Relaxed structures: Pm-3m PdCu3(110) on Cm AlGa3N4(010) [wurtzite (11-20)]

6 cells of PdCu3(110) on 2 of AlGa3N4(010), with [1-10] along [101]; the film is strained by −0.4% and −0.9% in the plane and +0.7% along its normal. The learned potential PET-MAD placed the film on the substrate, for up to three pairs of terminations. DFT then relaxed up to 6 Å on each side of the interface, with the rest of the substrate held and the rest of the film rigid, and the same atoms of each slab alone.

The interface (24 Al, 90 Cu, 72 Ga, 96 N and 30 Pd atoms), relaxed in r2SCAN+rVV10:
312
Lattice="0.0009 10.2742 0 -10.9508 0 0 0 0 44.8" pbc="T T F"
N -10.074 0.645 7.026
N -4.598 0.645 7.026
N -8.195 3.216 7.134
N -2.72 3.216 7.134
N -10.047 5.853 7.069
N -4.572 5.853 7.069
N -8.239 8.364 7.082
N -2.763 8.364 7.082
Ga -9.868 2.449 7.291
Ga -4.393 2.449 7.291
Ga -8.413 5.029 7.276
Ga -2.938 5.029 7.276
Al -9.858 7.612 7.31
Al -4.383 7.612 7.31
Ga -8.393 10.172 7.279
Ga -2.918 10.172 7.279
Ga -5.501 0.002 8.595
Ga -0.025 0.002 8.595
N -7.305 0.691 8.635
N -1.829 0.691 8.635
Al -7.286 2.589 8.627
Al -1.81 2.589 8.627
N -5.515 3.203 8.645
N -0.04 3.203 8.645
Ga -5.489 5.155 8.595
Ga -0.014 5.155 8.595
N -7.301 5.781 8.637
N -1.826 5.781 8.637
Ga -7.281 7.72 8.606
Ga -1.806 7.72 8.606
N -10.914 8.324 8.66
N -5.439 8.324 8.66
N -10.051 0.633 10.215
N -4.576 0.633 10.215
N -8.167 3.173 10.234
N -2.692 3.173 10.234
Ga -8.22 5.136 10.246
Ga -2.744 5.136 10.246
N -10.042 5.814 10.22
N -4.567 5.814 10.22
N -8.237 8.336 10.228
N -2.762 8.336 10.228
Ga -8.213 0.014 10.252
Ga -2.738 0.014 10.252
Ga -10.031 2.582 10.253
Ga -4.556 2.582 10.253
Al -10.029 7.716 10.252
Al -4.553 7.716 10.252
N -7.292 0.689 11.809
N -1.817 0.689 11.809
Al -7.297 2.587 11.809
Al -1.822 2.587 11.809
N -5.51 3.205 11.809
N -0.035 3.205 11.809
Ga -10.941 5.158 11.809
Ga -5.465 5.158 11.809
N -7.299 5.774 11.809
N -1.823 5.774 11.809
Ga -7.298 7.718 11.809
Ga -1.823 7.718 11.809
N -10.909 8.312 11.809
N -5.434 8.312 11.809
Ga -5.475 10.273 11.809
Ga 0.001 10.273 11.809
Ga -8.204 0.021 13.39
Ga -2.728 0.021 13.39
N -10.037 0.637 13.39
N -4.562 0.637 13.39
Ga -10.037 2.581 13.39
Ga -4.561 2.581 13.39
N -8.172 3.175 13.39
N -2.697 3.175 13.39
Ga -8.213 5.136 13.39
Ga -2.737 5.136 13.39
N -10.03 5.827 13.39
N -4.554 5.827 13.39
Al -10.035 7.724 13.39
Al -4.559 7.724 13.39
N -8.247 8.342 13.39
N -2.772 8.342 13.39
N -7.292 0.689 14.97
N -1.817 0.689 14.97
Al -7.297 2.587 14.97
Al -1.822 2.587 14.97
N -5.51 3.205 14.97
N -0.035 3.205 14.97
Ga -10.941 5.158 14.97
Ga -5.465 5.158 14.97
N -7.299 5.774 14.97
N -1.823 5.774 14.97
Ga -7.298 7.718 14.97
Ga -1.823 7.718 14.97
N -10.909 8.312 14.97
N -5.434 8.312 14.97
Ga -5.475 10.273 14.97
Ga 0.001 10.273 14.97
Ga -8.204 0.021 16.551
Ga -2.728 0.021 16.551
N -10.037 0.637 16.551
N -4.562 0.637 16.551
Ga -10.037 2.581 16.551
Ga -4.561 2.581 16.551
N -8.172 3.175 16.551
N -2.697 3.175 16.551
Ga -8.213 5.136 16.551
Ga -2.737 5.136 16.551
N -10.03 5.827 16.551
N -4.554 5.827 16.551
Al -10.035 7.724 16.551
Al -4.559 7.724 16.551
N -8.247 8.342 16.551
N -2.772 8.342 16.551
N -7.292 0.689 18.132
N -1.817 0.689 18.132
Al -7.297 2.587 18.132
Al -1.822 2.587 18.132
N -5.51 3.205 18.132
N -0.035 3.205 18.132
Ga -10.941 5.158 18.132
Ga -5.465 5.158 18.132
N -7.299 5.774 18.132
N -1.823 5.774 18.132
Ga -7.298 7.718 18.132
Ga -1.823 7.718 18.132
N -10.909 8.312 18.132
N -5.434 8.312 18.132
Ga -5.475 10.273 18.132
Ga 0.001 10.273 18.132
Ga -8.206 0.019 19.706
Ga -2.73 0.02 19.716
N -10.043 0.635 19.721
N -4.558 0.637 19.712
Ga -10.036 2.579 19.703
Ga -4.557 2.578 19.701
N -8.175 3.179 19.7
N -2.701 3.177 19.705
Ga -8.213 5.136 19.708
Ga -2.737 5.135 19.717
N -10.035 5.82 19.721
N -4.55 5.822 19.713
Al -10.034 7.722 19.703
Al -4.552 7.721 19.701
N -8.244 8.344 19.704
N -2.769 8.344 19.708
N -7.274 0.689 21.273
N -1.848 0.677 21.318
Al -7.271 2.588 21.261
Al -1.833 2.578 21.272
N -5.481 3.204 21.28
N -0.053 3.204 21.268
Ga -5.452 5.15 21.291
Ga -0.022 5.152 21.291
N -7.279 5.78 21.276
N -1.855 5.769 21.323
Ga -7.269 7.721 21.267
Ga -1.834 7.711 21.278
N -10.933 8.311 21.265
N -5.411 8.314 21.273
Ga -5.459 10.27 21.294
Ga -0.028 10.267 21.295
Ga -8.234 0.021 22.826
Ga -10.006 2.577 22.818
N -8.194 3.205 22.787
Ga -8.241 5.144 22.829
Al -10.01 7.721 22.818
N -8.263 8.364 22.796
Ga -2.733 0.014 22.949
N -4.564 0.65 22.913
N -10.041 0.654 22.854
Ga -4.555 2.583 22.894
N -2.69 3.181 22.876
Ga -2.743 5.132 22.949
N -10.035 5.836 22.851
N -4.56 5.828 22.913
Al -4.569 7.723 22.883
N -2.775 8.341 22.893
N -5.631 8.388 24.247
Al -1.629 2.547 24.282
N -5.668 3.264 24.278
Ga -1.661 7.672 24.302
Ga -5.663 0.013 24.374
N -7.444 0.741 24.414
N -1.69 0.712 24.418
Al -7.374 2.589 24.371
N -10.855 3.232 24.409
Ga -5.647 5.161 24.375
N -7.459 5.81 24.443
N -1.704 5.776 24.446
Ga -7.395 7.719 24.416
N -10.828 8.362 24.355
Ga -10.844 5.122 24.47
Ga -10.864 10.248 24.478
Cu -8.708 0.743 25.999
Pd -9.189 3.338 26.033
Cu -8.732 5.87 26.02
Pd -9.194 8.478 26.04
Cu -2.025 0.947 26.317
Pd -5.125 3.467 26.303
Cu -2.033 6.078 26.333
Pd -5.121 8.603 26.29
Cu -5.129 0.938 26.503
Pd -1.783 3.575 26.454
Cu -5.112 6.074 26.506
Pd -1.778 8.717 26.474
Cu -7.16 2.222 27.435
Cu -7.157 7.356 27.436
Cu -10.753 10.001 27.442
Cu -7.131 4.675 27.495
Cu -10.761 4.861 27.453
Cu -7.132 9.811 27.491
Cu -10.849 2.203 27.568
Cu -10.849 7.34 27.576
Cu -3.492 2.238 27.803
Cu -3.539 4.74 27.814
Cu -3.493 7.382 27.809
Cu -3.544 9.887 27.805
Pd -8.937 0.913 28.732
Pd -8.938 6.05 28.739
Cu -8.976 3.479 28.76
Cu -8.975 8.616 28.76
Pd -5.419 0.907 28.945
Pd -1.634 0.884 28.887
Cu -5.387 3.466 28.905
Pd -5.416 6.044 28.946
Pd -1.637 6.024 28.895
Cu -5.389 8.604 28.899
Cu -1.604 3.462 28.971
Cu -1.605 8.602 28.977
Cu -10.747 2.17 30.178
Cu -7.204 2.194 30.179
Cu -3.504 2.159 30.242
Cu -7.206 4.75 30.183
Cu -10.744 4.758 30.159
Cu -3.503 4.763 30.245
Cu -10.747 7.308 30.181
Cu -7.202 7.332 30.178
Cu -3.505 7.298 30.245
Cu -10.742 9.897 30.157
Cu -7.207 9.887 30.182
Cu -3.503 9.9 30.241
Cu -8.976 0.898 31.486
Cu -5.326 0.898 31.486
Cu -1.676 0.898 31.486
Pd -8.976 3.467 31.486
Pd -5.326 3.467 31.486
Pd -1.676 3.467 31.486
Cu -8.976 6.035 31.486
Cu -5.326 6.035 31.486
Cu -1.675 6.035 31.486
Pd -8.976 8.604 31.486
Pd -5.325 8.604 31.486
Pd -1.675 8.604 31.486
Cu -10.802 2.182 32.791
Cu -7.151 2.182 32.791
Cu -3.501 2.182 32.791
Cu -10.801 4.751 32.791
Cu -7.151 4.751 32.791
Cu -3.501 4.751 32.791
Cu -10.801 7.319 32.791
Cu -7.151 7.319 32.791
Cu -3.5 7.319 32.791
Cu -10.801 9.888 32.791
Cu -7.151 9.888 32.791
Cu -3.5 9.888 32.791
Pd -8.976 0.898 34.065
Pd -5.325 0.898 34.065
Pd -1.675 0.898 34.065
Cu -8.976 3.466 34.074
Cu -5.325 3.466 34.074
Cu -1.675 3.466 34.074
Pd -8.975 6.035 34.065
Pd -5.325 6.035 34.065
Pd -1.675 6.035 34.065
Cu -8.975 8.604 34.074
Cu -5.325 8.604 34.074
Cu -1.675 8.604 34.074
Cu -10.802 2.186 35.345
Cu -7.151 2.186 35.345
Cu -3.501 2.186 35.345
Cu -10.801 4.748 35.346
Cu -7.151 4.748 35.346
Cu -3.501 4.748 35.346
Cu -10.801 7.323 35.345
Cu -7.151 7.323 35.345
Cu -3.501 7.323 35.345
Cu -10.801 9.885 35.346
Cu -7.15 9.885 35.346
Cu -3.5 9.885 35.346
Cu -8.978 0.897 36.684
Cu -5.327 0.897 36.684
Cu -1.677 0.897 36.684
Pd -8.977 3.466 36.7
Pd -5.327 3.466 36.7
Pd -1.677 3.466 36.7
Cu -8.977 6.035 36.684
Cu -5.327 6.035 36.684
Cu -1.677 6.035 36.684
Pd -8.977 8.603 36.7
Pd -5.327 8.603 36.7
Pd -1.676 8.603 36.7
Cu -10.804 2.129 37.821
Cu -7.153 2.129 37.821
Cu -3.503 2.129 37.821
Cu -10.803 4.801 37.822
Cu -7.153 4.801 37.822
Cu -3.503 4.801 37.822
Cu -10.803 7.266 37.821
Cu -7.153 7.266 37.821
Cu -3.502 7.266 37.821
Cu -10.803 9.938 37.822
Cu -7.152 9.938 37.822
Cu -3.502 9.938 37.822

The strained slab of Pm-3m PdCu3(110) alone (90 Cu and 30 Pd atoms), relaxed in r2SCAN+rVV10:
120
Lattice="0.0009 10.2742 0 -10.9508 0 0 0 0 25.6" pbc="T T F"
Pd -8.974 3.454 7.047
Pd -5.323 3.454 7.048
Pd -1.673 3.453 7.048
Pd -8.974 8.59 7.047
Pd -5.322 8.591 7.048
Pd -1.674 8.59 7.048
Cu -8.974 0.885 7.145
Cu -5.325 0.885 7.145
Cu -1.673 0.884 7.145
Cu -8.976 6.022 7.144
Cu -5.321 6.022 7.145
Cu -1.674 6.022 7.145
Cu -10.799 2.177 8.315
Cu -7.149 2.178 8.315
Cu -3.499 2.177 8.315
Cu -10.799 4.731 8.315
Cu -7.149 4.731 8.314
Cu -3.498 4.73 8.316
Cu -10.799 7.315 8.316
Cu -7.148 7.314 8.313
Cu -3.498 7.315 8.317
Cu -10.799 9.867 8.315
Cu -7.148 9.867 8.315
Cu -3.498 9.868 8.315
Pd -8.974 0.886 9.643
Pd -5.324 0.886 9.643
Pd -1.673 0.886 9.643
Cu -8.974 3.455 9.605
Cu -5.324 3.454 9.605
Cu -1.673 3.455 9.605
Pd -8.973 6.024 9.643
Pd -5.324 6.023 9.643
Pd -1.673 6.023 9.644
Cu -8.973 8.592 9.605
Cu -5.324 8.591 9.605
Cu -1.673 8.592 9.605
Cu -10.799 2.172 10.925
Cu -7.149 2.172 10.925
Cu -3.499 2.173 10.924
Cu -10.798 4.737 10.925
Cu -7.149 4.737 10.925
Cu -3.498 4.737 10.925
Cu -10.798 7.31 10.925
Cu -7.148 7.31 10.925
Cu -3.498 7.31 10.925
Cu -10.798 9.874 10.925
Cu -7.148 9.874 10.925
Cu -3.498 9.874 10.925
Cu -8.974 0.886 12.205
Cu -5.324 0.886 12.205
Cu -1.673 0.886 12.205
Pd -8.974 3.455 12.205
Pd -5.323 3.455 12.205
Pd -1.673 3.455 12.205
Cu -8.973 6.023 12.205
Cu -5.323 6.023 12.205
Cu -1.673 6.023 12.205
Pd -8.973 8.592 12.205
Pd -5.323 8.592 12.205
Pd -1.673 8.592 12.205
Cu -10.799 2.17 13.511
Cu -7.149 2.17 13.511
Cu -3.498 2.17 13.511
Cu -10.799 4.739 13.511
Cu -7.148 4.739 13.511
Cu -3.498 4.739 13.511
Cu -10.799 7.308 13.511
Cu -7.148 7.308 13.511
Cu -3.498 7.308 13.511
Cu -10.798 9.876 13.511
Cu -7.148 9.876 13.511
Cu -3.498 9.876 13.511
Pd -8.973 0.886 14.785
Pd -5.323 0.886 14.785
Pd -1.673 0.886 14.785
Cu -8.973 3.455 14.794
Cu -5.323 3.455 14.794
Cu -1.673 3.455 14.794
Pd -8.973 6.023 14.785
Pd -5.323 6.023 14.785
Pd -1.672 6.023 14.785
Cu -8.973 8.592 14.794
Cu -5.322 8.592 14.794
Cu -1.672 8.592 14.794
Cu -10.799 2.174 16.064
Cu -7.149 2.174 16.064
Cu -3.499 2.174 16.064
Cu -10.799 4.736 16.066
Cu -7.148 4.736 16.066
Cu -3.498 4.736 16.066
Cu -10.799 7.311 16.064
Cu -7.148 7.311 16.064
Cu -3.498 7.311 16.064
Cu -10.798 9.873 16.066
Cu -7.148 9.873 16.066
Cu -3.498 9.873 16.066
Cu -8.975 0.886 17.404
Cu -5.325 0.886 17.404
Cu -1.675 0.886 17.404
Pd -8.975 3.454 17.42
Pd -5.324 3.454 17.42
Pd -1.674 3.454 17.42
Cu -8.975 6.023 17.404
Cu -5.324 6.023 17.404
Cu -1.674 6.023 17.404
Pd -8.974 8.591 17.42
Pd -5.324 8.591 17.42
Pd -1.674 8.591 17.42
Cu -10.801 2.117 18.541
Cu -7.151 2.117 18.541
Cu -3.5 2.117 18.541
Cu -10.801 4.789 18.541
Cu -7.15 4.789 18.541
Cu -3.5 4.789 18.541
Cu -10.8 7.254 18.541
Cu -7.15 7.254 18.541
Cu -3.5 7.254 18.541
Cu -10.8 9.926 18.541
Cu -7.15 9.926 18.541
Cu -3.5 9.926 18.541

The interface (24 Al, 90 Cu, 72 Ga, 96 N and 30 Pd atoms), relaxed in r2SCAN+rVV10:
312
Lattice="0.0009 10.2742 0 -10.9508 0 0 0 0 44.8" pbc="T T F"
N -10.074 0.645 7.042
N -4.598 0.645 7.042
N -8.195 3.216 7.15
N -2.72 3.216 7.15
N -10.047 5.853 7.084
N -4.572 5.853 7.084
N -8.239 8.364 7.097
N -2.763 8.364 7.097
Ga -9.868 2.449 7.306
Ga -4.393 2.449 7.306
Ga -8.413 5.029 7.291
Ga -2.938 5.029 7.291
Al -9.858 7.612 7.325
Al -4.383 7.612 7.325
Ga -8.393 10.172 7.294
Ga -2.918 10.172 7.294
Ga -5.501 0.002 8.61
Ga -0.025 0.002 8.61
Al -7.286 2.589 8.643
Al -1.81 2.589 8.643
Ga -5.489 5.155 8.611
Ga -0.014 5.155 8.611
Ga -7.281 7.72 8.621
Ga -1.806 7.72 8.621
N -7.305 0.691 8.65
N -1.829 0.691 8.65
N -5.515 3.203 8.661
N -0.04 3.203 8.661
N -7.301 5.781 8.652
N -1.826 5.781 8.652
N -10.914 8.324 8.675
N -5.439 8.324 8.675
N -10.051 0.633 10.231
N -4.576 0.633 10.231
N -8.167 3.173 10.249
N -2.692 3.173 10.249
N -10.042 5.814 10.236
N -4.567 5.814 10.236
N -8.237 8.336 10.244
N -2.762 8.336 10.244
Ga -8.213 0.014 10.268
Ga -2.738 0.014 10.268
Ga -10.031 2.582 10.268
Ga -4.556 2.582 10.268
Ga -8.22 5.136 10.261
Ga -2.744 5.136 10.261
Al -10.029 7.716 10.268
Al -4.553 7.716 10.268
N -7.292 0.689 11.824
N -1.817 0.689 11.824
Al -7.297 2.587 11.824
Al -1.822 2.587 11.824
N -5.51 3.205 11.824
N -0.035 3.205 11.824
Ga -10.941 5.158 11.824
Ga -5.465 5.158 11.824
N -7.299 5.774 11.824
N -1.823 5.774 11.824
Ga -7.298 7.718 11.824
Ga -1.823 7.718 11.824
N -10.909 8.312 11.824
N -5.434 8.312 11.824
Ga -5.475 10.273 11.824
Ga 0.001 10.273 11.824
Ga -8.204 0.021 13.405
Ga -2.728 0.021 13.405
N -10.037 0.637 13.405
N -4.562 0.637 13.405
Ga -10.037 2.581 13.405
Ga -4.561 2.581 13.405
N -8.172 3.175 13.405
N -2.697 3.175 13.405
Ga -8.213 5.136 13.405
Ga -2.737 5.136 13.405
N -10.03 5.827 13.405
N -4.554 5.827 13.405
Al -10.035 7.724 13.405
Al -4.559 7.724 13.405
N -8.247 8.342 13.405
N -2.772 8.342 13.405
N -7.292 0.689 14.986
N -1.817 0.689 14.986
Al -7.297 2.587 14.986
Al -1.822 2.587 14.986
N -5.51 3.205 14.986
N -0.035 3.205 14.986
Ga -10.941 5.158 14.986
Ga -5.465 5.158 14.986
N -7.299 5.774 14.986
N -1.823 5.774 14.986
Ga -7.298 7.718 14.986
Ga -1.823 7.718 14.986
N -10.909 8.312 14.986
N -5.434 8.312 14.986
Ga -5.475 10.273 14.986
Ga 0.001 10.273 14.986
Ga -8.204 0.021 16.567
Ga -2.728 0.021 16.567
N -10.037 0.637 16.567
N -4.562 0.637 16.567
Ga -10.037 2.581 16.567
Ga -4.561 2.581 16.567
N -8.172 3.175 16.567
N -2.697 3.175 16.567
Ga -8.213 5.136 16.567
Ga -2.737 5.136 16.567
N -10.03 5.827 16.567
N -4.554 5.827 16.567
Al -10.035 7.724 16.567
Al -4.559 7.724 16.567
N -8.247 8.342 16.567
N -2.772 8.342 16.567
N -7.292 0.689 18.147
N -1.817 0.689 18.147
Al -7.297 2.587 18.147
Al -1.822 2.587 18.147
N -5.51 3.205 18.147
N -0.035 3.205 18.147
Ga -10.941 5.158 18.147
Ga -5.465 5.158 18.147
N -7.299 5.774 18.147
N -1.823 5.774 18.147
Ga -7.298 7.718 18.147
Ga -1.823 7.718 18.147
N -10.909 8.312 18.147
N -5.434 8.312 18.147
Ga -5.475 10.273 18.147
Ga 0.001 10.273 18.147
Ga -8.201 0.021 19.731
Ga -2.728 0.019 19.72
N -10.03 0.639 19.723
N -4.56 0.64 19.724
Ga -10.033 2.58 19.716
Ga -4.562 2.582 19.724
N -8.172 3.179 19.724
N -2.705 3.179 19.72
Ga -8.208 5.14 19.735
Ga -2.737 5.137 19.721
N -10.022 5.824 19.724
N -4.554 5.824 19.726
Al -10.031 7.723 19.717
Al -4.558 7.724 19.724
N -8.241 8.343 19.731
N -2.772 8.344 19.727
N -7.298 0.685 21.322
N -1.806 0.686 21.288
Al -7.291 2.586 21.291
Al -1.821 2.584 21.285
N -5.5 3.204 21.31
N -0.04 3.211 21.28
Ga -10.936 5.156 21.296
Ga -5.475 5.152 21.288
N -7.304 5.776 21.331
N -1.812 5.779 21.29
Ga -7.29 7.719 21.307
Ga -1.826 7.718 21.303
N -10.923 8.317 21.275
N -5.433 8.317 21.3
Ga -10.943 10.272 21.299
Ga -5.482 10.273 21.289
N -8.213 3.199 22.847
N -4.513 5.845 22.849
Ga -8.215 0.021 22.933
Ga -2.709 0.009 22.87
N -10.032 0.659 22.885
N -4.515 0.661 22.85
Ga -10.043 2.586 22.857
Ga -4.544 2.587 22.913
N -2.699 3.194 22.87
Ga -8.222 5.143 22.939
Ga -2.72 5.139 22.869
N -10.026 5.84 22.885
Al -10.053 7.728 22.852
Al -4.565 7.731 22.902
N -2.781 8.349 22.896
N -8.29 8.36 22.869
Al -7.294 2.551 24.315
Ga -5.456 5.134 24.314
N -10.941 8.388 24.334
N -5.565 8.36 24.344
Ga -5.467 10.231 24.311
Ga -0.062 0.018 24.437
N -7.218 0.74 24.419
N -1.829 0.733 24.395
Al -1.724 2.578 24.371
N -5.597 3.269 24.369
N -0.015 3.26 24.381
Ga -0.049 5.168 24.433
N -1.845 5.799 24.422
Ga -7.38 7.686 24.404
N -7.25 5.811 24.47
Ga -1.765 7.717 24.451
Cu -9.933 8.564 26.034
Cu -2.784 0.871 26.096
Cu -9.952 3.441 26.066
Cu -2.798 5.966 26.112
Cu -6.414 0.84 26.308
Cu -6.191 3.464 26.298
Cu -6.4 5.95 26.336
Cu -6.182 8.61 26.272
Cu -9.896 0.841 26.361
Cu -2.774 3.567 26.368
Cu -9.896 5.986 26.363
Cu -2.783 8.731 26.368
Pd -8.153 2.239 27.445
Pd -0.891 2.195 27.395
Pd -0.898 7.337 27.385
Pd -8.143 7.379 27.434
Cu -0.814 9.903 27.442
Pd -4.47 2.148 27.53
Cu -8.182 4.738 27.503
Cu -4.52 4.776 27.517
Cu -0.817 4.769 27.451
Pd -4.47 7.286 27.528
Cu -8.173 9.877 27.495
Cu -4.53 9.922 27.502
Cu -2.644 0.873 28.738
Cu -10.003 3.486 28.726
Cu -2.644 6.013 28.745
Cu -10 8.623 28.716
Cu -9.986 0.946 28.799
Cu -6.353 0.925 28.793
Cu -6.321 3.486 28.787
Cu -2.656 3.46 28.815
Cu -9.988 6.09 28.798
Cu -6.35 6.063 28.803
Cu -6.318 8.625 28.778
Cu -2.659 8.601 28.811
Cu -8.161 2.203 30.069
Cu -4.504 2.196 30.094
Cu -0.845 2.196 30.055
Pd -8.165 4.774 30.08
Pd -4.495 4.764 30.084
Pd -0.843 4.766 30.075
Cu -8.16 7.341 30.064
Cu -4.503 7.335 30.093
Cu -0.844 7.334 30.051
Pd -8.162 9.91 30.078
Pd -4.495 9.903 30.078
Pd -0.842 9.902 30.071
Cu -9.977 0.914 31.36
Cu -6.327 0.914 31.36
Cu -2.677 0.914 31.36
Cu -9.977 3.482 31.36
Cu -6.327 3.482 31.36
Cu -2.676 3.482 31.36
Cu -9.977 6.051 31.36
Cu -6.327 6.051 31.36
Cu -2.676 6.051 31.36
Cu -9.976 8.619 31.36
Cu -6.326 8.619 31.36
Cu -2.676 8.619 31.36
Pd -8.152 2.198 32.665
Pd -4.502 2.198 32.665
Pd -0.851 2.198 32.665
Cu -8.152 4.766 32.665
Cu -4.502 4.766 32.665
Cu -0.851 4.766 32.665
Pd -8.152 7.335 32.665
Pd -4.501 7.335 32.665
Pd -0.851 7.335 32.665
Cu -8.151 9.904 32.665
Cu -4.501 9.904 32.665
Cu -0.851 9.904 32.665
Cu -9.977 0.916 33.941
Cu -6.327 0.916 33.941
Cu -2.677 0.916 33.941
Cu -9.977 3.481 33.94
Cu -6.327 3.481 33.94
Cu -2.677 3.481 33.94
Cu -9.977 6.054 33.941
Cu -6.327 6.054 33.941
Cu -2.676 6.054 33.941
Cu -9.977 8.618 33.94
Cu -6.327 8.618 33.94
Cu -2.676 8.618 33.94
Cu -8.154 2.198 35.242
Cu -4.504 2.198 35.242
Cu -0.854 2.198 35.242
Pd -8.151 4.766 35.221
Pd -4.501 4.766 35.221
Pd -0.851 4.766 35.221
Cu -8.154 7.335 35.242
Cu -4.503 7.335 35.242
Cu -0.853 7.335 35.242
Pd -8.151 9.903 35.221
Pd -4.501 9.903 35.221
Pd -0.85 9.903 35.221
Cu -9.978 0.918 36.547
Cu -6.328 0.918 36.547
Cu -2.678 0.918 36.547
Cu -9.977 3.477 36.55
Cu -6.326 3.477 36.55
Cu -2.676 3.477 36.55
Cu -9.978 6.056 36.547
Cu -6.327 6.056 36.547
Cu -2.677 6.056 36.547
Cu -9.976 8.614 36.55
Cu -6.326 8.614 36.55
Cu -2.676 8.614 36.55
Cu -8.152 4.764 37.725
Cu -4.502 4.764 37.725
Cu -0.852 4.764 37.725
Cu -8.152 9.901 37.725
Cu -4.501 9.901 37.725
Cu -0.851 9.901 37.725
Pd -8.153 2.195 37.806
Pd -4.502 2.195 37.806
Pd -0.852 2.195 37.806
Pd -8.152 7.332 37.806
Pd -4.502 7.332 37.806
Pd -0.852 7.332 37.806

The strained slab of Pm-3m PdCu3(110) alone (90 Cu and 30 Pd atoms), relaxed in r2SCAN+rVV10:
120
Lattice="0.0009 10.2742 0 -10.9508 0 0 0 0 25.6" pbc="T T F"
Cu -9.97 0.862 7.04
Cu -6.319 0.862 7.04
Cu -2.669 0.861 7.041
Cu -9.969 3.539 7.041
Cu -6.319 3.539 7.04
Cu -2.669 3.539 7.04
Cu -9.969 5.999 7.04
Cu -6.319 6 7.04
Cu -2.669 5.999 7.041
Cu -9.969 8.675 7.04
Cu -6.319 8.675 7.04
Cu -2.668 8.675 7.04
Pd -8.144 2.2 8.173
Pd -4.494 2.2 8.173
Pd -0.844 2.2 8.173
Cu -8.144 4.769 8.184
Cu -4.495 4.769 8.184
Cu -0.844 4.769 8.184
Pd -8.144 7.338 8.174
Pd -4.494 7.337 8.174
Pd -0.843 7.337 8.174
Cu -8.144 9.906 8.184
Cu -4.494 9.906 8.184
Cu -0.843 9.906 8.184
Cu -9.969 0.923 9.521
Cu -6.319 0.922 9.52
Cu -2.669 0.923 9.521
Cu -9.969 3.477 9.521
Cu -6.319 3.477 9.521
Cu -2.669 3.478 9.521
Cu -9.969 6.06 9.521
Cu -6.319 6.06 9.521
Cu -2.669 6.061 9.521
Cu -9.969 8.615 9.521
Cu -6.318 8.615 9.521
Cu -2.668 8.615 9.52
Cu -8.144 2.2 10.804
Cu -4.495 2.201 10.804
Cu -0.844 2.2 10.804
Pd -8.144 4.769 10.807
Pd -4.494 4.769 10.807
Pd -0.843 4.769 10.807
Cu -8.144 7.337 10.805
Cu -4.494 7.338 10.805
Cu -0.844 7.338 10.804
Pd -8.143 9.906 10.807
Pd -4.493 9.906 10.807
Pd -0.843 9.906 10.807
Cu -9.969 0.916 12.092
Cu -6.319 0.916 12.092
Cu -2.669 0.916 12.092
Cu -9.969 3.485 12.092
Cu -6.319 3.485 12.092
Cu -2.668 3.485 12.092
Cu -9.969 6.053 12.092
Cu -6.319 6.053 12.092
Cu -2.668 6.053 12.092
Cu -9.969 8.622 12.092
Cu -6.318 8.622 12.092
Cu -2.668 8.622 12.092
Pd -8.144 2.201 13.398
Pd -4.494 2.201 13.398
Pd -0.844 2.201 13.398
Cu -8.144 4.769 13.398
Cu -4.494 4.769 13.398
Cu -0.843 4.769 13.398
Pd -8.144 7.338 13.398
Pd -4.493 7.338 13.398
Pd -0.843 7.338 13.398
Cu -8.143 9.906 13.398
Cu -4.493 9.906 13.398
Cu -0.843 9.906 13.398
Cu -9.97 0.919 14.674
Cu -6.319 0.919 14.674
Cu -2.669 0.919 14.674
Cu -9.97 3.484 14.672
Cu -6.319 3.484 14.672
Cu -2.669 3.484 14.672
Cu -9.969 6.056 14.674
Cu -6.319 6.056 14.674
Cu -2.669 6.056 14.674
Cu -9.969 8.621 14.672
Cu -6.319 8.621 14.672
Cu -2.668 8.621 14.672
Cu -8.146 2.2 15.975
Cu -4.496 2.2 15.975
Cu -0.846 2.2 15.975
Pd -8.143 4.769 15.954
Pd -4.493 4.769 15.954
Pd -0.843 4.769 15.954
Cu -8.146 7.338 15.975
Cu -4.496 7.338 15.975
Cu -0.845 7.338 15.975
Pd -8.143 9.906 15.954
Pd -4.493 9.906 15.954
Pd -0.843 9.906 15.954
Cu -9.97 0.921 17.28
Cu -6.32 0.921 17.28
Cu -2.67 0.921 17.28
Cu -9.969 3.48 17.283
Cu -6.319 3.48 17.283
Cu -2.668 3.48 17.283
Cu -9.97 6.058 17.28
Cu -6.319 6.058 17.28
Cu -2.669 6.058 17.28
Cu -9.968 8.617 17.283
Cu -6.318 8.617 17.283
Cu -2.668 8.617 17.283
Pd -8.145 2.198 18.539
Pd -4.495 2.198 18.539
Pd -0.844 2.198 18.539
Cu -8.144 4.766 18.458
Cu -4.494 4.766 18.458
Cu -0.844 4.766 18.458
Pd -8.144 7.335 18.539
Pd -4.494 7.335 18.539
Pd -0.844 7.335 18.539
Cu -8.144 9.904 18.458
Cu -4.493 9.904 18.458
Cu -0.843 9.904 18.458
